Relaxed crystal structures

Tl2CuAlS3 (Cm), relaxed in r2SCAN+rVV10:
{"group": "Cm", "cell": {"a": 12.326, "b": 3.757, "c": 8.122, "beta": 117.21}, "sites": [["Tl", "2a", 0.852, 0, 0.346], ["Tl", "2a", 0.6131, 0, 0.7121], ["Cu", "2a", 0.3429, 0, 0.8997], ["Al", "2a", 0.0503, 0, 0.0701], ["S", "2a", 0.5586, 0, 0.2396], ["S", "2a", 0.8888, 0, 0.7886], ["S", "2a", 0.2232, 0, 0.0427]]}

CuAlS2 (Pmc21), relaxed in r2SCAN+rVV10:
{"group": "Pmc2_1", "cell": {"a": 3.673, "b": 6.439, "c": 6.149}, "sites": [["Cu", "2a", 0, 0.3267, 0], ["Al", "2b", 0.5, 0.8365, -0.0123], ["S", "2a", 0, 0.3372, 0.369], ["S", "2b", 0.5, 0.8373, 0.3562]]}

CuAlSeS (Pmc21), relaxed in r2SCAN+rVV10:
{"group": "Pmc2_1", "cell": {"a": 3.74, "b": 6.631, "c": 6.344}, "sites": [["Cu", "2a", 0, 0.345, 0], ["Al", "2b", 0.5, 0.8292, -0.0334], ["S", "2a", 0, 0.3386, 0.3557], ["Se", "2b", 0.5, 0.8322, 0.3436]]}

CuAlSeS (Pmc21), relaxed in r2SCAN+rVV10:
{"group": "Pmc2_1", "cell": {"a": 3.804, "b": 6.613, "c": 6.278}, "sites": [["Cu", "2a", 0, 0.3062, 0], ["Al", "2b", 0.5, 0.8445, 0.0084], ["Se", "2a", 0, 0.3393, 0.3809], ["S", "2b", 0.5, 0.84, 0.3711]]}

Cu2Al2SeS3 (Pm), relaxed in r2SCAN+rVV10:
{"group": "Pm", "cell": {"a": 6.538, "b": 3.706, "c": 6.246, "beta": 90.22}, "sites": [["Cu", "1a", 0.345, 0, 0.005], ["Cu", "1a", 0.672, 0, 0.4936], ["Al", "1b", 0.8265, 0.5, 0.9845], ["Al", "1b", 0.1605, 0.5, 0.4688], ["S", "1a", 0.3377, 0, 0.364], ["S", "1a", 0.6629, 0, 0.8597], ["S", "1b", 0.8332, 0.5, 0.3487], ["Se", "1b", 0.1639, 0.5, 0.8501]]}

Cu2Al2SeS3 (C2), relaxed in r2SCAN+rVV10:
{"group": "C2", "cell": {"a": 11.888, "b": 5.344, "c": 5.349, "beta": 117.04}, "sites": [["Cu", "4c", 0.8678, 0.994, 0.6024], ["Al", "4c", 0.8726, 0.5142, 0.1288], ["Se", "2a", 0, 0.2549, 0], ["S", "2b", 0, 0.752, 0.5], ["S", "4c", 0.7498, 0.2592, 0.2419]]}
